Relaxed structures from a DFT study of these cases:
- a top Hf atom (originally bonded to 5 O) carrying 2 hfac (the surface has 2 H on its O atoms) on bare amorphous HfO2
- a top Hf atom (originally bonded to 5 O) carrying 1 hfac (the surface has 1 H on its O atoms) on bare amorphous HfO2
- the reaction Hf(hfac)* + Hhfac(g) → Hf(hfac)2* + H* (on O) at a top Hf atom (originally bonded to 5 O) on bare amorphous HfO2

They can include metastable forms and reference structures, such as a clean host or a free molecule. Learned potentials proposed many of the starting structures, and made any amorphous part.

A slab (C10F12H10Hf28O63), relaxed in r2SCAN+rVV10 with the first 49 atoms held:
123
Lattice="11.0452 0 0 -0.3012 10.8186 0 0 0 30" pbc="T T F"
H 3.936 6.808 6
O 4.147 7.473 6.655
H 0.503 1.544 7.021
H 2.618 3.776 7.005
O 1.034 0.885 7.479
O 1.971 3.436 7.627
H 6.892 8.544 7.691
O 1.544 9.102 7.87
O 9.528 8.735 8.066
Hf 3.057 7.979 8.209
H 4.377 10.627 8.22
O 2.018 6.307 8.3
O 4.565 9.685 8.312
O 6.901 8.257 8.61
Hf -0.088 9.996 8.559
O 10.165 4.413 8.75
Hf 2.333 1.742 8.914
O 4.261 1.958 8.916
Hf 1.026 4.792 8.981
H 6.879 6.044 8.958
O 9.872 0.572 9.287
O 6.962 5.309 9.578
O 7.571 2.533 9.751
Hf 8.725 8.243 9.782
O 1.72 0.124 9.932
Hf 5.617 9.168 10.042
O 1.548 3.061 10.13
Hf 8.717 4.309 10.109
O 3.958 7.954 10.117
Hf 5.618 2.347 10.356
O 9.403 6.454 10.389
O 10.53 9.066 10.431
O 5.564 0.263 10.567
Hf 8.797 1.012 10.78
O 7.66 9.826 10.836
O 0.983 5.385 10.872
O 5.046 4.194 10.951
O 6.887 7.56 10.973
O 9.74 2.813 11.216
Hf 6.206 5.764 11.69
O 1.466 8.172 11.661
Hf 0.733 10.249 11.7
Hf -0.152 6.857 11.828
Hf 0.517 3.438 11.92
O 7.726 4.499 11.956
O 4.279 2.079 12.061
O 6.846 1.814 12.203
Hf 3.387 7.977 12.179
O 5.192 9.052 12.168
O 9.891 0.161 12.298
O 0.946 1.47 12.341
O 4.164 6.122 12.308
O 2.799 10.196 12.539
Hf 5.154 0.284 12.619
O 10.317 5.048 12.579
Hf 7.399 8.717 12.731
Hf 4.019 3.974 12.794
O 9.407 8.056 12.83
O 2.064 3.992 13.165
O 6.759 6.898 13.4
O 6.694 10.437 13.565
Hf 7.442 3.139 13.653
O 5.757 4.435 13.698
O 0.448 9.9 13.697
O 0.497 6.873 13.937
Hf 10.707 1.036 13.993
O 10.945 3.108 14.182
O 3.022 8.123 14.249
O 8.707 1.648 14.416
O 4.495 0.123 14.512
Hf 10.409 5.16 14.549
O 8.417 4.707 14.656
Hf 2.261 10.076 14.739
O 3.833 2.85 14.817
Hf 10.289 8.543 14.79
O 7.961 8.648 14.927
O 1.498 1.176 15.03
Hf 1.88 3.182 15.097
O 3.501 5.395 15.151
Hf 7.63 6.533 15.155
O 6.33 2.629 15.316
Hf 7.698 10.722 15.251
O 9.711 10.442 15.429
Hf 2.089 6.816 15.566
O 0.984 4.977 15.655
O 9.613 6.765 15.665
O 1.022 8.669 15.818
Hf 5.034 4.372 15.898
Hf 5.062 1.2 16.088
O 6.359 5.781 16.344
O 3.347 0.052 16.632
O 6.631 0.147 16.605
O 3.314 7.76 17.134
H 2.714 0.191 17.342
O 1.978 3.171 17.265
O 4.773 2.761 17.386
O 4.22 5.214 17.744
O 1.259 6.376 17.676
F 0.347 1.059 17.983
H 4.06 2.935 18.006
C 1.111 3.281 18.192
C 0.426 5.733 18.32
C 3.466 7.862 18.373
F 10.309 7.811 18.498
F 1.678 9.449 18.492
C 0.372 4.355 18.648
F 9.123 6.007 18.691
C 4.582 5.76 18.81
C 0.865 1.923 18.873
C 10.321 6.564 18.953
C 2.77 9.025 19.123
F 6.516 4.446 19.17
C 4.214 7.032 19.212
F 2.049 1.42 19.281
F 3.615 10.063 19.281
H 10.677 4.106 19.398
C 5.405 4.885 19.77
F 0.056 1.965 19.93
F 4.677 3.806 20.132
H 4.406 7.345 20.226
F 10.465 6.604 20.29
F 2.391 8.637 20.352
F 5.763 5.524 20.889

A slab (C10F12H10Hf28O63), relaxed in r2SCAN+rVV10 with the first 49 atoms held:
123
Lattice="11.0452 0 0 -0.3012 10.8186 0 0 0 30" pbc="T T F"
H 3.936 6.808 6
O 4.147 7.473 6.655
H 0.503 1.544 7.021
H 2.618 3.776 7.005
O 1.034 0.885 7.479
O 1.971 3.436 7.627
H 6.892 8.544 7.691
O 1.544 9.102 7.87
O 9.528 8.735 8.066
Hf 3.057 7.979 8.209
H 4.377 10.627 8.22
O 2.018 6.307 8.3
O 4.565 9.685 8.312
O 6.901 8.257 8.61
Hf -0.088 9.996 8.559
O 10.165 4.413 8.75
Hf 2.333 1.742 8.914
O 4.261 1.958 8.916
Hf 1.026 4.792 8.981
H 6.879 6.044 8.958
O 9.872 0.572 9.287
O 6.962 5.309 9.578
O 7.571 2.533 9.751
Hf 8.725 8.243 9.782
O 1.72 0.124 9.932
Hf 5.617 9.168 10.042
O 1.548 3.061 10.13
Hf 8.717 4.309 10.109
O 3.958 7.954 10.117
Hf 5.618 2.347 10.356
O 9.403 6.454 10.389
O 10.53 9.066 10.431
O 5.564 0.263 10.567
Hf 8.797 1.012 10.78
O 7.66 9.826 10.836
O 0.983 5.385 10.872
O 5.046 4.194 10.951
O 6.887 7.56 10.973
O 9.74 2.813 11.216
Hf 6.206 5.764 11.69
O 1.466 8.172 11.661
Hf 0.733 10.249 11.7
Hf -0.152 6.857 11.828
Hf 0.517 3.438 11.92
O 7.726 4.499 11.956
O 4.279 2.079 12.061
O 6.846 1.814 12.203
Hf 3.387 7.977 12.179
O 5.192 9.052 12.168
O 9.892 0.161 12.296
O 0.945 1.47 12.344
O 4.163 6.122 12.308
O 2.799 10.197 12.538
Hf 5.157 0.284 12.619
O 10.318 5.048 12.58
Hf 7.398 8.715 12.732
Hf 4.018 3.974 12.793
O 9.404 8.056 12.831
O 2.063 3.99 13.166
O 6.758 6.896 13.4
O 6.695 10.436 13.569
Hf 7.441 3.139 13.657
O 5.757 4.431 13.697
O 0.449 9.898 13.695
O 0.495 6.88 13.933
Hf 10.701 1.034 13.995
O 10.945 3.109 14.187
O 3.027 8.125 14.248
O 8.7 1.643 14.416
O 4.498 0.123 14.512
Hf 10.416 5.163 14.55
O 8.422 4.705 14.652
Hf 2.26 10.075 14.734
O 3.826 2.852 14.814
Hf 10.293 8.537 14.789
O 7.956 8.643 14.93
O 1.491 1.173 15.031
Hf 1.875 3.175 15.096
O 3.519 5.406 15.152
Hf 7.634 6.531 15.152
O 6.323 2.634 15.328
Hf 7.694 10.718 15.257
O 9.708 10.431 15.417
O 1.008 4.993 15.636
Hf 2.105 6.822 15.575
O 9.618 6.761 15.671
O 1.03 8.67 15.819
Hf 5.037 4.373 15.898
Hf 5.052 1.2 16.089
O 6.365 5.781 16.341
O 3.329 0.058 16.623
O 6.621 0.147 16.607
O 3.36 7.766 17.129
H 2.669 0.231 17.299
F 10.14 1.814 17.313
O 1.786 3.156 17.286
O 4.702 2.754 17.377
O 1.301 6.392 17.69
O 4.245 5.205 17.754
H 4.017 2.968 18.015
C 0.753 3.315 18.01
F 0.824 0.947 18.301
C 0.002 1.998 18.305
C 0.365 5.822 18.265
C 3.582 7.884 18.354
F 10.383 7.977 18.354
C 0.112 4.448 18.483
F 1.782 9.438 18.556
C 4.688 5.774 18.779
F 9.098 6.285 18.765
C 10.347 6.765 18.898
F 6.614 4.422 19.05
H 10.278 4.246 19.079
C 2.924 9.057 19.122
C 4.37 7.062 19.166
F 3.749 10.121 19.198
F 10.384 1.998 19.462
C 5.555 4.907 19.708
F 4.83 3.857 20.147
F 10.595 6.889 20.215
H 4.628 7.398 20.158
F 2.639 8.698 20.385
F 6.001 5.569 20.78

A slab (C10F12H10Hf28O63), relaxed in r2SCAN+rVV10 with the first 49 atoms held:
123
Lattice="11.0452 0 0 -0.3012 10.8186 0 0 0 30" pbc="T T F"
H 3.936 6.808 6
O 4.147 7.473 6.655
H 0.503 1.544 7.021
H 2.618 3.776 7.005
O 1.034 0.885 7.479
O 1.971 3.436 7.627
H 6.892 8.544 7.691
O 1.544 9.102 7.87
O 9.528 8.735 8.066
Hf 3.057 7.979 8.209
H 4.377 10.627 8.22
O 2.018 6.307 8.3
O 4.565 9.685 8.312
O 6.901 8.257 8.61
Hf -0.088 9.996 8.559
O 10.165 4.413 8.75
Hf 2.333 1.742 8.914
O 4.261 1.958 8.916
Hf 1.026 4.792 8.981
H 6.879 6.044 8.958
O 9.872 0.572 9.287
O 6.962 5.309 9.578
O 7.571 2.533 9.751
Hf 8.725 8.243 9.782
O 1.72 0.124 9.932
Hf 5.617 9.168 10.042
O 1.548 3.061 10.13
Hf 8.717 4.309 10.109
O 3.958 7.954 10.117
Hf 5.618 2.347 10.356
O 9.403 6.454 10.389
O 10.53 9.066 10.431
O 5.564 0.263 10.567
Hf 8.797 1.012 10.78
O 7.66 9.826 10.836
O 0.983 5.385 10.872
O 5.046 4.194 10.951
O 6.887 7.56 10.973
O 9.74 2.813 11.216
Hf 6.206 5.764 11.69
O 1.466 8.172 11.661
Hf 0.733 10.249 11.7
Hf -0.152 6.857 11.828
Hf 0.517 3.438 11.92
O 7.726 4.499 11.956
O 4.279 2.079 12.061
O 6.846 1.814 12.203
Hf 3.387 7.977 12.179
O 5.192 9.052 12.168
O 9.933 0.159 12.274
O 0.966 1.475 12.35
O 4.184 6.135 12.326
O 10.302 5.045 12.587
O 2.821 10.195 12.555
Hf 5.159 0.299 12.659
Hf 3.983 3.944 12.797
O 9.386 8.079 12.813
Hf 7.379 8.709 12.752
O 2.034 3.978 13.187
O 6.735 6.882 13.447
Hf 7.484 3.105 13.605
O 6.681 10.429 13.593
O 5.772 4.366 13.679
O 0.463 9.889 13.699
O 0.444 6.92 13.902
Hf 10.737 1.026 13.988
O 10.946 3.108 14.22
O 3.05 8.135 14.245
O 8.758 1.632 14.335
H 4.3 6.242 14.384
O 4.451 0.274 14.547
Hf 10.4 5.159 14.544
O 8.394 4.706 14.692
Hf 2.295 10.112 14.733
O 3.749 2.982 14.779
Hf 10.257 8.546 14.762
O 3.766 5.653 14.936
O 7.961 8.652 14.937
O 1.552 1.138 15.05
O 6.321 2.392 15.129
Hf 1.816 3.159 15.212
Hf 7.58 6.509 15.224
Hf 7.714 10.761 15.264
O 9.718 10.444 15.413
O 1.113 5.075 15.495
O 9.594 6.765 15.631
Hf 2.048 6.88 15.552
Hf 5.153 4.108 15.829
O 1.057 8.656 15.826
Hf 5.127 1.08 16.307
O 6.267 5.698 16.37
O 6.711 0.035 16.703
O 3.157 10.603 16.704
O 0.602 2.994 17.028
O 3.04 4.302 17.014
F 8.873 1.968 17.152
O 3.378 7.222 17.163
O 5.07 2.765 17.3
H 2.684 10.385 17.512
O 0.871 6.393 17.626
C 10.662 3.423 17.678
C 10.785 5.999 17.939
C 10.207 4.704 17.994
F 10.145 8.309 18.001
C 9.742 2.273 18.16
C 3.175 4.446 18.26
C 3.742 6.851 18.308
F 8.536 6.883 18.263
F 10.444 1.178 18.426
F 2.652 2.116 18.533
H 9.234 4.697 18.469
C 9.848 7.109 18.505
F 5.35 8.567 18.466
C 3.632 5.598 18.904
C 4.339 8.004 19.131
F 9.007 2.574 19.23
C 2.81 3.265 19.187
F 3.397 8.951 19.326
F 1.643 3.542 19.81
F 9.998 7.173 19.837
H 3.883 5.522 19.951
F 3.736 3.089 20.133
F 4.784 7.622 20.331

A slab (C10F12H10Hf28O63), relaxed in r2SCAN+rVV10 with the first 49 atoms held:
123
Lattice="11.0452 0 0 -0.3012 10.8186 0 0 0 30" pbc="T T F"
H 3.936 6.808 6
O 4.147 7.473 6.655
H 0.503 1.544 7.021
H 2.618 3.776 7.005
O 1.034 0.885 7.479
O 1.971 3.436 7.627
H 6.892 8.544 7.691
O 1.544 9.102 7.87
O 9.528 8.735 8.066
Hf 3.057 7.979 8.209
H 4.377 10.627 8.22
O 2.018 6.307 8.3
O 4.565 9.685 8.312
O 6.901 8.257 8.61
Hf -0.088 9.996 8.559
O 10.165 4.413 8.75
Hf 2.333 1.742 8.914
O 4.261 1.958 8.916
Hf 1.026 4.792 8.981
H 6.879 6.044 8.958
O 9.872 0.572 9.287
O 6.962 5.309 9.578
O 7.571 2.533 9.751
Hf 8.725 8.243 9.782
O 1.72 0.124 9.932
Hf 5.617 9.168 10.042
O 1.548 3.061 10.13
Hf 8.717 4.309 10.109
O 3.958 7.954 10.117
Hf 5.618 2.347 10.356
O 9.403 6.454 10.389
O 10.53 9.066 10.431
O 5.564 0.263 10.567
Hf 8.797 1.012 10.78
O 7.66 9.826 10.836
O 0.983 5.385 10.872
O 5.046 4.194 10.951
O 6.887 7.56 10.973
O 9.74 2.813 11.216
Hf 6.206 5.764 11.69
O 1.466 8.172 11.661
Hf 0.733 10.249 11.7
Hf -0.152 6.857 11.828
Hf 0.517 3.438 11.92
O 7.726 4.499 11.956
O 4.279 2.079 12.061
O 6.846 1.814 12.203
Hf 3.387 7.977 12.179
O 5.192 9.052 12.168
O 9.915 0.166 12.289
O 0.962 1.473 12.333
O 4.17 6.126 12.302
Hf 5.15 0.28 12.635
O 10.303 5.045 12.579
O 2.818 10.202 12.558
Hf 7.405 8.72 12.739
Hf 3.993 3.96 12.75
O 9.408 8.078 12.829
O 2.056 4.016 13.136
O 6.782 6.895 13.422
Hf 7.482 3.14 13.617
O 5.754 4.448 13.636
O 6.698 10.443 13.569
O 0.468 9.894 13.702
O 0.458 6.887 13.931
Hf 10.741 1.038 13.994
O 10.956 3.114 14.18
O 3.014 8.1 14.242
O 8.729 1.665 14.39
O 4.524 0.141 14.554
Hf 10.378 5.173 14.551
O 3.842 2.805 14.739
O 8.367 4.748 14.689
Hf 10.3 8.549 14.797
Hf 2.281 10.077 14.753
O 7.969 8.673 14.935
O 1.536 1.175 15.002
Hf 1.897 3.209 15.088
O 6.328 2.645 15.231
O 3.449 5.281 15.152
Hf 7.606 6.592 15.215
Hf 7.705 10.767 15.25
O 9.719 10.458 15.418
O 0.967 4.994 15.626
Hf 2.082 6.792 15.598
Hf 5.11 4.37 15.685
O 9.601 6.785 15.678
O 1.068 8.671 15.842
Hf 5.022 1.283 16.11
O 6.231 5.853 16.343
F 5.273 8.82 16.328
O 6.69 0.384 16.605
O 3.362 0.047 16.683
O 3.51 7.192 17.078
O 1.798 3.103 17.195
O 4.752 3.02 17.285
H 2.751 0.139 17.422
O 1.072 6.474 17.602
C 5.345 8.537 17.64
F 10.889 1.208 17.866
C 4.408 7.37 17.947
F 6.64 8.277 17.916
H 4.115 3.343 17.958
C 0.93 3.284 18.106
C 0.286 5.785 18.256
F 4.999 9.612 18.359
C 0.231 4.394 18.546
F 8.978 6.061 18.603
F 10.187 7.859 18.569
O 3.354 4.76 18.678
C 0.551 1.937 18.754
C 10.18 6.581 18.937
F 1.665 1.235 19.044
C 4.638 6.696 19.128
H 10.533 4.155 19.296
C 4.059 5.447 19.427
H 5.392 7.092 19.793
F 10.877 2.034 19.871
F 10.281 6.527 20.274
F 4.948 3.601 20.607
C 4.38 4.805 20.793
F 3.243 4.617 21.48
F 5.205 5.535 21.554
